Relaxed structures from a DFT study of Sb at the Σ5 (210)[001] symmetric tilt grain boundary in fcc Cu

They can include metastable forms and reference structures, such as a clean host or a free molecule. Learned potentials proposed many of the starting structures, and made any amorphous part.

A periodic cell (Cu107Sb), relaxed in r2SCAN:
108
Lattice="10.727 0 0 0 10.727 0 0 0 10.727" pbc="T T T"
Cu 3.548 0.001 0
Sb 7.151 0 0
Cu 1.786 1.797 0.001
Cu 5.299 1.854 0
Cu 9.004 1.853 -0.001
Cu 0.018 3.595 0
Cu 3.556 3.595 0
Cu 7.153 3.603 0
Cu 1.787 5.363 0
Cu 5.354 5.363 0.001
Cu 8.947 5.364 -0.001
Cu 0.018 7.132 0
Cu 3.557 7.132 0
Cu 7.149 7.123 0
Cu 1.788 8.93 -0.001
Cu 5.298 8.874 0.001
Cu 9.003 8.873 0
Cu 0.026 10.726 0
Cu 1.788 -0.001 1.797
Cu 0.017 1.799 1.802
Cu 3.558 1.801 1.801
Cu 1.786 3.584 1.796
Cu 5.352 3.593 1.8
Cu 8.952 3.594 1.801
Cu 0.007 5.364 1.795
Cu 3.568 5.363 1.796
Cu 7.151 5.364 1.797
Cu 1.788 7.143 1.796
Cu 5.35 7.133 1.801
Cu 8.95 7.134 1.8
Cu 0.018 8.926 1.8
Cu 3.559 8.926 1.802
Cu 5.298 -0.001 1.855
Cu 7.151 1.851 1.854
Cu 7.15 8.874 1.854
Cu 9.004 10.725 1.854
Cu 0.018 -0.001 3.595
Cu 3.558 0 3.596
Cu 1.787 1.797 3.584
Cu 5.351 1.8 3.594
Cu 8.951 1.799 3.595
Cu 0.006 3.584 3.583
Cu 3.567 3.585 3.583
Cu 7.152 3.594 3.595
Cu 1.787 5.363 3.58
Cu 5.356 5.364 3.583
Cu 8.946 5.364 3.584
Cu 0.007 7.144 3.583
Cu 3.567 7.142 3.584
Cu 7.151 7.133 3.595
Cu 1.788 8.93 3.584
Cu 5.35 8.925 3.595
Cu 8.95 8.926 3.594
Cu 7.151 10.725 3.605
Cu 1.787 0 5.364
Cu 5.355 0 5.364
Cu 8.947 -0.001 5.364
Cu 0.007 1.797 5.364
Cu 3.567 1.796 5.363
Cu 7.152 1.796 5.364
Cu 1.788 3.582 5.364
Cu 5.354 3.583 5.364
Cu 8.947 3.584 5.363
Cu 0.005 5.364 5.364
Cu 3.57 5.363 5.363
Cu 7.151 5.363 5.364
Cu 1.787 7.145 5.364
Cu 5.355 7.143 5.364
Cu 8.947 7.143 5.364
Cu 0.007 8.93 5.364
Cu 3.567 8.93 5.364
Cu 7.149 8.931 5.364
Cu 0.017 0 7.131
Cu 3.556 0 7.132
Cu 7.15 0.001 7.123
Cu 1.786 1.797 7.143
Cu 5.351 1.8 7.133
Cu 8.951 1.801 7.132
Cu 0.007 3.585 7.143
Cu 3.568 3.583 7.144
Cu 7.15 3.594 7.133
Cu 1.788 5.363 7.147
Cu 5.356 5.362 7.143
Cu 8.946 5.363 7.144
Cu 0.008 7.142 7.144
Cu 3.568 7.142 7.144
Cu 7.15 7.133 7.132
Cu 1.787 8.93 7.143
Cu 5.35 8.927 7.132
Cu 8.95 8.926 7.134
Cu 1.786 0 8.93
Cu 5.298 0.001 8.873
Cu 9.003 0 8.872
Cu 0.016 1.801 8.925
Cu 3.556 1.801 8.927
Cu 7.151 1.853 8.873
Cu 1.786 3.584 8.931
Cu 5.351 3.593 8.927
Cu 8.951 3.593 8.926
Cu 0.006 5.364 8.932
Cu 3.567 5.362 8.932
Cu 7.15 5.362 8.93
Cu 1.789 7.143 8.931
Cu 5.349 7.132 8.926
Cu 8.95 7.133 8.927
Cu 0.017 8.925 8.926
Cu 3.558 8.927 8.925
Cu 7.15 8.875 8.873

A periodic cell (Cu108Sb), relaxed in r2SCAN:
109
Lattice="10.727 0 0 0 10.727 0 0 0 10.727" pbc="T T T"
Cu 0.068 7.187 0.07
Cu 3.504 7.188 0.068
Sb 1.786 0.09 1.786
Cu 5.46 0.118 1.786
Cu 8.842 0.119 1.787
Cu 7.149 1.845 1.787
Cu 3.654 1.91 1.784
Cu 10.646 1.911 1.788
Cu 5.46 3.575 1.786
Cu 8.837 3.574 1.787
Cu 1.789 3.67 1.787
Cu 3.823 5.261 1.785
Cu 10.472 5.257 1.786
Cu 7.15 5.402 1.786
Cu 1.782 6.165 1.786
Cu 5.406 7.175 1.786
Cu 8.895 7.174 1.786
Cu 1.79 8.262 1.786
Cu 7.151 8.987 1.786
Cu 3.899 9.074 1.786
Cu 10.405 9.072 1.789
Cu 0.069 7.188 3.504
Cu 3.503 7.187 3.503
Cu 7.151 0.051 3.611
Cu 5.396 1.847 3.612
Cu 8.903 1.849 3.613
Cu 3.618 3.61 3.618
Cu 7.148 3.632 3.611
Cu 10.683 3.61 3.62
Cu 5.394 5.416 3.612
Cu 8.906 5.414 3.614
Cu 7.151 7.191 3.588
Cu 5.414 8.976 3.628
Cu 8.889 8.975 3.63
Cu 3.657 0.072 3.658
Cu 10.642 0.073 3.66
Cu 1.786 1.909 3.656
Cu 1.787 5.261 3.826
Cu 1.785 9.073 3.897
Cu 5.395 0.048 5.395
Cu 8.905 0.048 5.397
Cu 3.611 1.847 5.398
Cu 7.149 1.846 5.388
Cu 10.689 1.848 5.398
Cu 5.385 3.636 5.385
Cu 8.913 3.637 5.386
Cu 3.613 5.417 5.395
Cu 7.149 5.424 5.381
Cu 10.686 5.416 5.395
Cu 1.786 7.176 5.406
Cu 5.356 7.191 5.356
Cu 8.942 7.189 5.358
Cu 3.627 8.976 5.412
Cu 7.151 8.967 5.389
Cu 10.672 8.975 5.415
Cu 1.786 0.117 5.46
Cu 1.787 3.575 5.462
Cu 7.149 0.043 7.149
Cu 3.609 0.051 7.149
Cu 1.788 1.844 7.149
Cu 5.387 1.846 7.149
Cu 8.913 1.845 7.149
Cu 3.612 3.632 7.149
Cu 7.15 3.639 7.15
Cu 10.688 3.632 7.15
Cu 10.69 0.052 7.15
Cu 1.786 5.403 7.15
Cu 5.381 5.425 7.15
Cu 8.919 5.424 7.15
Cu 3.588 7.192 7.15
Cu 7.15 7.191 7.15
Cu 10.711 7.192 7.151
Cu 1.785 8.988 7.15
Cu 5.389 8.967 7.15
Cu 8.911 8.967 7.15
Cu 1.787 0.119 8.84
Cu 1.786 3.574 8.837
Cu 5.394 0.048 8.903
Cu 8.904 0.049 8.904
Cu 3.611 1.849 8.9
Cu 7.149 1.845 8.912
Cu 10.69 1.848 8.902
Cu 5.387 3.637 8.913
Cu 8.914 3.634 8.914
Cu 3.614 5.415 8.904
Cu 7.151 5.425 8.919
Cu 10.687 5.413 8.905
Cu 1.786 7.176 8.895
Cu 5.358 7.19 8.942
Cu 8.944 7.19 8.944
Cu 3.627 8.976 8.887
Cu 7.151 8.967 8.91
Cu 10.671 8.977 8.886
Cu 1.785 9.075 10.402
Cu 1.787 5.258 10.473
Cu 3.657 0.072 10.64
Cu 10.642 0.075 10.642
Cu 1.787 1.91 10.645
Cu 7.15 0.052 10.689
Cu 5.396 1.848 10.686
Cu 8.902 1.848 10.689
Cu 3.619 3.609 10.68
Cu 7.149 3.632 10.688
Cu 10.682 3.607 10.681
Cu 5.394 5.416 10.686
Cu 8.905 5.414 10.686
Cu 7.151 7.192 10.711
Cu 5.413 8.975 10.671
Cu 8.889 8.977 10.672

A periodic cell (Cu179Sb), relaxed in r2SCAN with the first 30 atoms held:
180
Lattice="10.727 0 0 3.5757 7.9954 0 0 0 24.6857" pbc="T T T"
Cu 2.682 3.903 0
Cu 6.257 3.903 0
Cu 9.833 3.903 0
Cu 4.47 7.901 0
Cu 8.045 7.901 0
Cu 11.621 7.901 0
Cu 4.47 2.358 1.133
Cu 8.045 2.358 1.133
Cu 11.621 2.358 1.133
Cu 6.257 6.355 1.133
Cu 9.833 6.355 1.133
Cu 13.409 6.355 1.133
Cu 2.682 0.771 1.672
Cu 6.257 0.771 1.672
Cu 9.833 0.771 1.672
Cu 4.47 4.769 1.672
Cu 8.045 4.769 1.672
Cu 11.621 4.769 1.672
Cu 2.682 0.771 23.013
Cu 6.257 0.771 23.013
Cu 9.833 0.771 23.013
Cu 4.47 4.769 23.013
Cu 8.045 4.769 23.013
Cu 11.621 4.769 23.013
Cu 4.47 2.358 23.553
Cu 8.045 2.358 23.553
Cu 11.621 2.358 23.553
Cu 6.257 6.355 23.553
Cu 9.833 6.355 23.553
Cu 13.409 6.355 23.553
Cu 2.682 3.205 2.553
Cu 6.258 3.204 2.553
Cu 9.832 3.205 2.553
Cu 4.469 7.2 2.557
Cu 8.045 7.2 2.556
Cu 11.621 7.2 2.555
Cu 0.892 1.563 3.394
Cu 4.471 1.562 3.392
Cu 8.045 1.563 3.392
Cu 2.683 5.56 3.397
Cu 6.256 5.56 3.397
Cu 9.832 5.56 3.396
Cu 4.47 3.978 4.144
Cu 8.044 3.979 4.144
Cu 11.621 3.977 4.142
Cu 6.257 7.974 4.145
Cu 9.834 7.974 4.142
Cu 13.407 7.974 4.142
Cu 2.683 2.378 4.947
Cu 6.259 2.38 4.948
Cu 9.829 2.379 4.947
Cu 4.468 6.373 4.958
Cu 8.044 6.375 4.955
Cu 11.622 6.372 4.953
Cu 0.888 0.769 5.756
Cu 4.474 0.771 5.757
Cu 8.044 0.771 5.756
Cu 2.679 4.763 5.768
Cu 6.257 4.77 5.77
Cu 9.834 4.766 5.764
Cu 4.474 3.171 6.537
Cu 8.044 3.172 6.537
Cu 11.617 3.165 6.532
Cu 6.255 7.167 6.538
Cu 9.838 7.163 6.533
Cu 13.405 7.162 6.534
Cu 2.68 1.567 7.33
Cu 6.266 1.567 7.34
Cu 9.824 1.565 7.338
Cu 4.462 5.554 7.357
Cu 8.05 5.561 7.352
Cu 11.62 5.55 7.353
Cu 4.453 7.961 8.137
Cu 8.059 7.963 8.138
Cu 11.621 7.956 8.143
Cu 2.676 3.948 8.162
Cu 6.261 3.962 8.163
Cu 9.831 3.959 8.157
Cu 4.481 2.377 8.908
Cu 8.048 2.382 8.916
Cu 11.604 2.377 8.908
Cu 6.256 6.371 8.903
Cu 9.851 6.37 8.912
Cu 13.389 6.361 8.914
Cu 9.806 0.747 9.736
Cu 2.677 0.775 9.683
Cu 6.287 0.752 9.74
Cu 4.463 4.722 9.761
Cu 8.054 4.74 9.755
Cu 11.614 4.725 9.764
Cu 4.408 7.158 10.544
Cu 8.1 7.171 10.544
Cu 2.675 3.177 10.637
Cu 6.281 3.182 10.644
Cu 9.815 3.189 10.645
Cu 11.623 7.168 10.636
Cu 0.831 1.607 11.186
Cu 4.524 1.616 11.186
Cu 8.052 1.585 11.205
Cu 2.672 5.571 11.206
Cu 6.257 5.556 11.188
Cu 9.838 5.59 11.205
Sb 2.68 0.035 12.343
Cu 6.301 0.024 12.343
Cu 9.792 0.006 12.34
Cu 4.472 4.019 12.343
Cu 8.053 4.037 12.342
Cu 11.61 4.025 12.342
Cu 0.833 1.608 13.501
Cu 4.524 1.617 13.501
Cu 8.054 1.586 13.479
Cu 2.672 5.57 13.479
Cu 6.26 5.559 13.5
Cu 9.839 5.592 13.479
Cu 2.675 3.177 14.048
Cu 6.281 3.182 14.039
Cu 9.816 3.19 14.038
Cu 11.624 7.168 14.046
Cu 4.407 7.157 14.139
Cu 8.102 7.172 14.142
Cu 9.805 0.748 14.949
Cu 6.289 0.752 14.943
Cu 4.464 4.723 14.923
Cu 8.056 4.741 14.932
Cu 11.614 4.726 14.921
Cu 2.677 0.776 15.002
Cu 4.482 2.379 15.777
Cu 8.047 2.384 15.768
Cu 11.603 2.379 15.778
Cu 6.255 6.375 15.782
Cu 9.852 6.372 15.772
Cu 13.389 6.362 15.771
Cu 2.677 3.948 16.521
Cu 6.262 3.964 16.519
Cu 9.831 3.96 16.529
Cu 4.451 7.961 16.548
Cu 8.061 7.965 16.546
Cu 11.621 7.956 16.541
Cu 6.267 1.569 17.344
Cu 9.823 1.567 17.348
Cu 11.621 5.55 17.333
Cu 4.462 5.555 17.327
Cu 8.052 5.564 17.332
Cu 2.681 1.569 17.354
Cu 4.474 3.171 18.147
Cu 8.044 3.174 18.148
Cu 6.256 7.169 18.147
Cu 11.616 3.165 18.153
Cu 9.839 7.165 18.153
Cu 13.403 7.162 18.152
Cu 0.889 0.769 18.93
Cu 4.474 0.772 18.926
Cu 8.044 0.77 18.929
Cu 2.68 4.761 18.918
Cu 6.258 4.77 18.913
Cu 9.835 4.766 18.922
Cu 2.683 2.376 19.737
Cu 6.259 2.38 19.737
Cu 9.829 2.378 19.739
Cu 4.469 6.372 19.727
Cu 8.045 6.376 19.73
Cu 11.621 6.37 19.734
Cu 4.47 3.977 20.54
Cu 8.045 3.98 20.541
Cu 11.621 3.976 20.545
Cu 6.257 7.976 20.54
Cu 9.834 7.975 20.544
Cu 13.407 7.973 20.545
Cu 0.894 1.562 21.293
Cu 4.471 1.561 21.293
Cu 8.044 1.562 21.295
Cu 2.683 5.557 21.289
Cu 6.258 5.56 21.288
Cu 9.832 5.56 21.29
Cu 2.683 3.202 22.132
Cu 6.258 3.205 22.132
Cu 9.832 3.204 22.133
Cu 4.47 7.2 22.128
Cu 8.044 7.201 22.13
Cu 11.621 7.199 22.131

A periodic cell (Cu180Sb), relaxed in r2SCAN with the first 30 atoms held:
181
Lattice="10.727 0 0 3.5757 7.9954 0 0 0 24.6857" pbc="T T T"
Cu 2.682 3.903 0
Cu 6.257 3.903 0
Cu 9.833 3.903 0
Cu 4.47 7.901 0
Cu 8.045 7.901 0
Cu 11.621 7.901 0
Cu 4.47 2.358 1.133
Cu 8.045 2.358 1.133
Cu 11.621 2.358 1.133
Cu 6.257 6.355 1.133
Cu 9.833 6.355 1.133
Cu 13.409 6.355 1.133
Cu 2.682 0.771 1.672
Cu 6.257 0.771 1.672
Cu 9.833 0.771 1.672
Cu 4.47 4.769 1.672
Cu 8.045 4.769 1.672
Cu 11.621 4.769 1.672
Cu 2.682 0.771 23.013
Cu 6.257 0.771 23.013
Cu 9.833 0.771 23.013
Cu 4.47 4.769 23.013
Cu 8.045 4.769 23.013
Cu 11.621 4.769 23.013
Cu 4.47 2.358 23.553
Cu 8.045 2.358 23.553
Cu 11.621 2.358 23.553
Cu 6.257 6.355 23.553
Cu 9.833 6.355 23.553
Cu 13.409 6.355 23.553
Cu 2.682 3.204 2.545
Cu 6.259 3.205 2.544
Cu 9.832 3.204 2.544
Cu 4.471 7.199 2.547
Cu 11.62 7.197 2.547
Cu 8.045 7.197 2.554
Cu 0.892 1.561 3.381
Cu 4.47 1.562 3.38
Cu 8.046 1.557 3.38
Cu 2.682 5.553 3.386
Cu 6.262 5.555 3.394
Cu 9.829 5.554 3.391
Cu 4.474 3.969 4.134
Cu 8.045 3.973 4.136
Cu 11.615 3.973 4.131
Cu 6.255 7.969 4.127
Cu 9.834 7.968 4.13
Cu 13.408 7.967 4.124
Cu 2.677 2.373 4.928
Cu 6.266 2.372 4.93
Cu 9.828 2.375 4.929
Cu 4.47 6.363 4.934
Cu 11.619 6.365 4.934
Cu 8.046 6.363 4.956
Cu 0.885 0.762 5.729
Cu 4.47 0.767 5.716
Cu 8.052 0.763 5.735
Cu 2.681 4.75 5.738
Cu 6.262 4.751 5.764
Cu 9.827 4.76 5.763
Cu 4.477 3.145 6.518
Cu 8.051 3.165 6.53
Cu 11.607 3.16 6.514
Cu 6.248 7.148 6.503
Cu 9.842 7.155 6.515
Cu 13.409 7.151 6.503
Cu 2.666 1.55 7.295
Cu 6.272 1.561 7.307
Cu 9.834 1.563 7.314
Cu 4.459 5.528 7.313
Cu 11.632 5.545 7.32
Cu 8.038 5.54 7.374
Cu 8.035 7.962 8.042
Cu 2.68 3.92 8.105
Cu 4.457 7.941 8.094
Cu 11.645 7.956 8.112
Cu 6.257 3.93 8.17
Cu 9.833 3.956 8.164
Cu 4.453 2.332 8.889
Cu 8.062 2.38 8.906
Cu 11.62 2.36 8.887
Cu 6.194 6.334 8.871
Cu 13.428 6.345 8.878
Cu 9.864 6.353 8.877
Cu 2.628 0.739 9.678
Cu 9.873 0.746 9.698
Cu 6.273 0.757 9.654
Cu 4.417 4.674 9.704
Cu 11.68 4.707 9.702
Cu 8.037 4.721 9.832
Cu 7.976 7.195 10.306
Cu 11.717 7.158 10.513
Cu 2.665 3.143 10.607
Cu 6.232 3.122 10.625
Cu 9.888 3.146 10.614
Cu 4.431 7.165 10.57
Cu 4.388 1.547 11.179
Cu 0.912 1.551 11.201
Cu 8.133 1.565 11.17
Cu 6.085 5.511 11.167
Cu 9.986 5.506 11.16
Cu 2.699 5.554 11.2
Sb 6.289 0.048 12.343
Cu 8.079 3.764 12.346
Cu 4.403 3.929 12.343
Cu 11.688 3.961 12.344
Cu 8.015 6.12 12.339
Cu 6.181 7.932 12.339
Cu 13.481 7.978 12.343
Cu 0.914 1.55 13.483
Cu 4.39 1.546 13.509
Cu 8.131 1.563 13.518
Cu 6.089 5.509 13.518
Cu 9.981 5.505 13.531
Cu 2.7 5.554 13.486
Cu 2.666 3.141 14.078
Cu 6.231 3.121 14.062
Cu 9.888 3.144 14.071
Cu 4.433 7.163 14.111
Cu 11.717 7.156 14.172
Cu 7.976 7.19 14.378
Cu 8.036 4.719 14.857
Cu 2.627 0.736 15.007
Cu 9.874 0.743 14.984
Cu 6.272 0.755 15.032
Cu 4.418 4.673 14.981
Cu 11.681 4.706 14.983
Cu 4.452 2.331 15.798
Cu 8.063 2.38 15.78
Cu 11.62 2.36 15.797
Cu 6.194 6.332 15.815
Cu 13.429 6.346 15.807
Cu 9.863 6.353 15.81
Cu 6.257 3.928 16.517
Cu 9.833 3.956 16.52
Cu 2.68 3.919 16.58
Cu 4.456 7.939 16.59
Cu 8.032 7.961 16.643
Cu 11.647 7.956 16.573
Cu 8.037 5.539 17.312
Cu 2.665 1.549 17.391
Cu 6.272 1.56 17.378
Cu 9.835 1.563 17.37
Cu 4.459 5.526 17.373
Cu 11.634 5.546 17.365
Cu 4.475 3.144 18.169
Cu 8.051 3.164 18.154
Cu 11.608 3.161 18.17
Cu 6.246 7.146 18.183
Cu 9.843 7.156 18.171
Cu 13.41 7.151 18.183
Cu 8.052 0.763 18.949
Cu 2.682 4.748 18.949
Cu 6.262 4.747 18.922
Cu 9.827 4.76 18.92
Cu 0.885 0.761 18.957
Cu 4.471 0.765 18.97
Cu 8.046 6.362 19.73
Cu 2.677 2.371 19.757
Cu 6.266 2.37 19.754
Cu 9.828 2.374 19.755
Cu 4.469 6.36 19.754
Cu 11.619 6.365 19.751
Cu 8.045 3.971 20.548
Cu 4.474 3.967 20.553
Cu 11.615 3.973 20.554
Cu 6.256 7.967 20.56
Cu 9.835 7.968 20.555
Cu 13.408 7.967 20.562
Cu 0.891 1.559 21.305
Cu 4.472 1.56 21.306
Cu 8.047 1.556 21.305
Cu 2.68 5.552 21.3
Cu 6.262 5.552 21.293
Cu 9.829 5.553 21.293
Cu 2.681 3.202 22.14
Cu 6.26 3.201 22.14
Cu 9.831 3.205 22.141
Cu 4.47 7.197 22.14
Cu 8.046 7.197 22.132
Cu 11.619 7.198 22.14

A periodic cell (Cu179Sb), relaxed in r2SCAN with the first 30 atoms held:
180
Lattice="10.727 0 0 3.5757 7.9954 0 0 0 24.6857" pbc="T T T"
Cu 2.682 3.903 0
Cu 6.257 3.903 0
Cu 9.833 3.903 0
Cu 4.47 7.901 0
Cu 8.045 7.901 0
Cu 11.621 7.901 0
Cu 4.47 2.358 1.133
Cu 8.045 2.358 1.133
Cu 11.621 2.358 1.133
Cu 6.257 6.355 1.133
Cu 9.833 6.355 1.133
Cu 13.409 6.355 1.133
Cu 2.682 0.771 1.672
Cu 6.257 0.771 1.672
Cu 9.833 0.771 1.672
Cu 4.47 4.769 1.672
Cu 8.045 4.769 1.672
Cu 11.621 4.769 1.672
Cu 2.682 0.771 23.013
Cu 6.257 0.771 23.013
Cu 9.833 0.771 23.013
Cu 4.47 4.769 23.013
Cu 8.045 4.769 23.013
Cu 11.621 4.769 23.013
Cu 4.47 2.358 23.553
Cu 8.045 2.358 23.553
Cu 11.621 2.358 23.553
Cu 6.257 6.355 23.553
Cu 9.833 6.355 23.553
Cu 13.409 6.355 23.553
Cu 2.683 3.206 2.552
Cu 6.258 3.207 2.552
Cu 9.832 3.206 2.554
Cu 4.469 7.205 2.555
Cu 8.045 7.203 2.554
Cu 11.622 7.202 2.556
Cu 0.893 1.566 3.397
Cu 4.471 1.565 3.392
Cu 8.044 1.565 3.393
Cu 2.683 5.565 3.394
Cu 6.256 5.566 3.393
Cu 9.833 5.565 3.394
Cu 4.471 3.984 4.14
Cu 8.042 3.983 4.139
Cu 11.622 3.982 4.141
Cu 6.257 7.981 4.146
Cu 9.835 7.978 4.143
Cu 13.407 7.979 4.149
Cu 2.686 2.384 4.948
Cu 6.257 2.383 4.946
Cu 9.828 2.383 4.949
Cu 8.046 6.383 4.949
Cu 4.469 6.385 4.954
Cu 11.62 6.377 4.955
Cu 0.89 0.778 5.767
Cu 4.475 0.775 5.759
Cu 8.042 0.772 5.762
Cu 2.686 4.778 5.76
Cu 6.257 4.779 5.758
Cu 9.828 4.774 5.755
Cu 4.477 3.178 6.531
Cu 8.038 3.176 6.53
Cu 11.621 3.179 6.523
Cu 6.261 7.179 6.539
Cu 9.834 7.169 6.54
Cu 13.402 7.171 6.545
Cu 2.694 1.576 7.34
Cu 6.26 1.57 7.344
Cu 9.817 1.571 7.344
Cu 4.475 5.573 7.347
Cu 8.042 5.575 7.34
Cu 11.616 5.561 7.351
Cu 2.696 3.98 8.145
Cu 6.262 3.978 8.146
Cu 9.814 3.978 8.139
Cu 4.468 7.964 8.146
Cu 8.056 7.97 8.153
Cu 11.609 7.958 8.164
Cu 4.499 2.397 8.914
Cu 8.022 2.388 8.916
Cu 11.615 2.414 8.857
Cu 6.268 6.395 8.917
Cu 9.825 6.38 8.923
Cu 13.405 6.377 8.921
Cu 9.786 0.735 9.739
Cu 2.728 0.762 9.726
Cu 8.023 4.777 9.74
Cu 6.255 0.749 9.76
Cu 4.502 4.775 9.751
Cu 11.61 4.776 9.755
Cu 6.267 3.202 10.643
Cu 2.772 3.264 10.589
Cu 9.735 3.254 10.591
Cu 4.487 7.144 10.614
Cu 8.047 7.206 10.635
Cu 11.6 7.176 10.658
Cu 4.498 1.615 11.217
Cu 8.015 1.59 11.217
Cu 2.69 5.619 11.211
Cu 6.28 5.603 11.218
Cu 9.8 5.619 11.215
Sb 0.894 1.665 11.315
Cu 6.242 0.03 12.356
Cu 4.485 4.044 12.353
Cu 8.035 4.018 12.356
Cu 11.614 4.179 12.372
Cu 6.347 7.934 12.406
Cu 13.331 7.932 12.406
Cu 4.472 1.574 13.495
Cu 8.037 1.558 13.494
Cu 2.69 5.564 13.493
Cu 6.271 5.562 13.493
Cu 9.807 5.556 13.49
Cu 0.892 1.515 13.691
Cu 6.26 3.155 14.034
Cu 11.592 7.135 14.048
Cu 2.688 3.164 14.067
Cu 9.819 3.156 14.072
Cu 4.477 7.118 14.089
Cu 8.062 7.155 14.069
Cu 6.256 0.725 14.939
Cu 4.479 4.713 14.93
Cu 8.04 4.716 14.937
Cu 11.613 4.715 14.931
Cu 2.729 0.716 14.98
Cu 9.781 0.702 14.974
Cu 4.481 2.363 15.775
Cu 8.033 2.36 15.773
Cu 11.618 2.386 15.845
Cu 13.399 6.349 15.772
Cu 6.268 6.354 15.775
Cu 9.828 6.352 15.77
Cu 2.691 3.949 16.533
Cu 6.257 3.946 16.527
Cu 9.821 3.947 16.54
Cu 11.6 7.931 16.543
Cu 4.469 7.952 16.52
Cu 8.063 7.938 16.55
Cu 6.258 1.551 17.343
Cu 8.045 5.546 17.34
Cu 11.617 5.539 17.335
Cu 4.472 5.553 17.329
Cu 2.695 1.556 17.355
Cu 9.817 1.551 17.352
Cu 6.257 7.16 18.144
Cu 13.408 7.156 18.141
Cu 4.475 3.162 18.152
Cu 8.038 3.158 18.153
Cu 11.621 3.166 18.174
Cu 9.833 7.147 18.16
Cu 0.892 0.763 18.918
Cu 4.475 0.76 18.931
Cu 8.04 0.756 18.928
Cu 2.686 4.76 18.922
Cu 6.256 4.761 18.921
Cu 9.829 4.756 18.928
Cu 2.686 2.372 19.741
Cu 6.256 2.369 19.74
Cu 9.829 2.37 19.74
Cu 4.471 6.369 19.729
Cu 8.04 6.366 19.735
Cu 11.624 6.362 19.733
Cu 4.471 3.972 20.543
Cu 8.042 3.971 20.546
Cu 6.257 7.971 20.539
Cu 9.833 7.966 20.548
Cu 13.409 7.968 20.539
Cu 11.622 3.973 20.55
Cu 0.894 1.558 21.291
Cu 4.47 1.557 21.295
Cu 8.045 1.555 21.294
Cu 2.686 5.554 21.292
Cu 6.255 5.556 21.291
Cu 9.832 5.556 21.291
Cu 2.683 3.201 22.133
Cu 6.257 3.201 22.133
Cu 9.832 3.201 22.133
Cu 4.47 7.199 22.129
Cu 8.043 7.197 22.132
Cu 11.623 7.196 22.13
